Relaxed structures: P63/mmc Ti2AlC(0001) on Fd-3m LaRh2(111)

3 cells of Ti2AlC(0001) on 1 of LaRh2(111), with [01-10] along [10-1]; the film is strained by +2.0% and +2.0% in the plane and −0.9% along its normal. The learned potential PET-MAD placed the film on the substrate, for up to three pairs of terminations. DFT then relaxed up to 6 Å on each side of the interface, with the rest of the substrate held and the rest of the film rigid, and the same atoms of each slab alone.

The interface (6 Al, 6 C, 6 La, 12 Rh and 12 Ti atoms), relaxed in r2SCAN+rVV10:
42
Lattice="5.3938 0 0 -2.6969 4.6712 0 0 0 38.4" pbc="T T F"
Rh 0.007 0.001 6.629
La 0 3.104 6.857
Rh 1.365 0.775 8.667
Rh 4.032 0.78 8.664
Rh 2.696 3.092 8.659
La -0.002 3.107 10.259
Rh 2.698 1.551 10.87
La 2.695 4.665 11.398
Rh 2.697 0 13.071
Rh -1.348 2.336 13.071
Rh 1.348 2.336 13.071
La 0.013 0.014 14.665
Rh -0.017 3.187 15.252
La 2.716 1.623 15.736
Rh -1.478 4.61 17.666
La 0.016 2.408 17.819
Rh 4.036 0.042 18.595
Rh 2.627 2.325 18.654
Ti 1.343 0.084 20.528
Ti 3.991 1.583 20.659
Ti 1.375 3.216 20.663
C 0.444 1.617 21.726
C 3.114 0.083 21.802
C 3.139 3.211 21.783
Ti 4.944 0.088 22.909
Ti 2.22 1.634 22.91
Ti -0.468 3.19 22.887
Al 1.331 0.08 25.148
Al 4.028 1.637 25.148
Al 1.331 3.194 25.148
Ti 4.928 0.078 27.373
Ti 2.231 1.635 27.373
Ti -0.466 3.192 27.373
C 3.13 0.078 28.505
C 0.433 1.635 28.505
C 3.13 3.192 28.505
Ti 1.332 0.078 29.651
Ti 4.029 1.635 29.651
Ti 1.332 3.192 29.651
Al 4.936 0.078 31.861
Al 2.239 1.635 31.861
Al -0.458 3.192 31.861

The strained slab of P63/mmc Ti2AlC(0001) alone (6 Al, 6 C and 12 Ti atoms), relaxed in r2SCAN+rVV10:
24
Lattice="5.3938 0 0 -2.6969 4.6712 0 0 0 25.6" pbc="T T F"
Ti 1.308 0.102 7.19
Ti 4.004 1.659 7.19
Ti 1.307 3.216 7.19
C 3.105 0.1 8.269
C 0.408 1.657 8.269
C 3.105 3.214 8.269
Ti 4.904 0.102 9.438
Ti 2.207 1.659 9.438
Ti -0.49 3.216 9.438
Al 1.303 0.095 11.681
Al 4 1.652 11.681
Al 1.303 3.209 11.681
Ti 4.9 0.093 13.905
Ti 2.203 1.65 13.905
Ti -0.494 3.208 13.905
C 3.102 0.093 15.038
C 0.405 1.65 15.038
C 3.102 3.207 15.038
Ti 1.304 0.093 16.183
Ti 4.001 1.651 16.183
Ti 1.304 3.208 16.183
Al 4.908 0.093 18.393
Al 2.211 1.651 18.393
Al -0.486 3.208 18.393

The interface (6 Al, 6 C, 6 La, 12 Rh and 12 Ti atoms), relaxed in r2SCAN+rVV10:
42
Lattice="5.3938 0 0 -2.6969 4.6712 0 0 0 40.32" pbc="T T F"
La 0.008 3.122 7.389
Rh 1.337 0.762 8.834
Rh 4.074 0.768 8.841
Rh 2.703 3.136 8.84
La -0.001 3.112 10.586
Rh 2.698 1.554 10.962
La 2.694 4.67 11.583
Rh 2.697 0 13.222
Rh -1.348 2.336 13.222
Rh 1.348 2.336 13.222
La -0.001 0.003 14.894
Rh -0.005 3.12 15.41
La 2.7 1.558 15.998
Rh -0.001 1.578 17.604
Rh -1.34 3.892 17.609
Rh 1.333 3.898 17.602
La 2.69 1.574 19.377
Rh -0.004 0.014 19.763
Al -0.069 1.56 21.688
Al 1.396 3.849 21.69
Al -1.323 3.97 21.683
Ti 2.695 1.577 23.813
Ti -0.002 0.019 24.021
Ti 0.001 3.132 23.963
C 3.585 0.028 25.079
C 0.911 1.58 25.079
C 3.59 3.119 25.076
Ti 1.81 0.032 26.201
Ti 4.477 1.583 26.201
Ti 1.802 3.117 26.202
Al 0.002 0.023 28.46
Al 2.699 1.58 28.46
Al 0.002 3.137 28.46
Ti 1.798 0.021 30.695
Ti -0.899 1.579 30.695
Ti 1.798 3.136 30.695
C 3.596 0.022 31.833
C 0.899 1.579 31.833
C -1.798 3.136 31.833
Ti -0.001 0.021 32.941
Ti 2.696 1.578 32.941
Ti -0.001 3.135 32.941

The strained slab of P63/mmc Ti2AlC(0001) alone (6 Al, 6 C and 12 Ti atoms), relaxed in r2SCAN+rVV10:
24
Lattice="5.3938 0 0 -2.6969 4.6712 0 0 0 25.6" pbc="T T F"
Al 1.8 0.022 7.192
Al -0.897 1.579 7.192
Al 1.8 3.136 7.192
Ti -0.001 0.019 9.39
Ti 2.696 1.576 9.39
Ti -0.001 3.133 9.39
C 3.595 0.019 10.539
C 0.899 1.576 10.539
C -1.798 3.134 10.539
Ti 1.798 0.021 11.655
Ti -0.898 1.578 11.655
Ti 1.798 3.135 11.655
Al 0 0.021 13.916
Al 2.697 1.578 13.916
Al 0 3.135 13.916
Ti 1.796 0.02 16.15
Ti -0.901 1.577 16.15
Ti 1.796 3.134 16.15
C 3.594 0.02 17.288
C 0.897 1.577 17.288
C -1.8 3.134 17.288
Ti -0.003 0.019 18.396
Ti 2.694 1.576 18.396
Ti -0.003 3.133 18.396

The interface (6 Al, 6 C, 6 La, 12 Rh and 12 Ti atoms), relaxed in r2SCAN+rVV10:
42
Lattice="5.3938 0 0 -2.6969 4.6712 0 0 0 40.32" pbc="T T F"
La 0.008 3.122 7.294
Rh 1.337 0.762 8.74
Rh 4.074 0.768 8.747
Rh 2.703 3.136 8.746
La -0.001 3.112 10.491
Rh 2.698 1.554 10.867
La 2.694 4.67 11.489
Rh 2.697 0 13.127
Rh -1.348 2.336 13.127
Rh 1.348 2.336 13.127
La -0.002 0.003 14.798
Rh -0.003 3.117 15.331
La 2.7 1.559 15.815
Rh -0.039 1.571 17.517
Rh -1.325 3.934 17.515
Rh 1.371 3.871 17.515
La 2.695 1.573 18.983
Rh 0.003 0.006 19.826
Ti 1.732 0.032 21.813
Ti -0.846 1.49 21.811
Ti 1.88 3.205 21.815
C 3.62 0.019 22.965
C 0.919 1.575 22.963
C -1.774 3.136 22.964
Ti 0.023 0.02 24.142
Ti 2.719 1.575 24.095
Ti 0.023 3.133 24.074
Al 1.818 0.016 26.35
Al -0.879 1.573 26.35
Al 1.818 3.13 26.35
Ti 0.021 0.014 28.574
Ti 2.718 1.571 28.574
Ti 0.021 3.128 28.574
C 3.617 0.014 29.707
C 0.92 1.571 29.707
C -1.777 3.128 29.707
Ti 1.819 0.014 30.852
Ti -0.878 1.571 30.852
Ti 1.819 3.128 30.852
Al 0.029 0.014 33.062
Al 2.726 1.571 33.062
Al 0.029 3.128 33.062
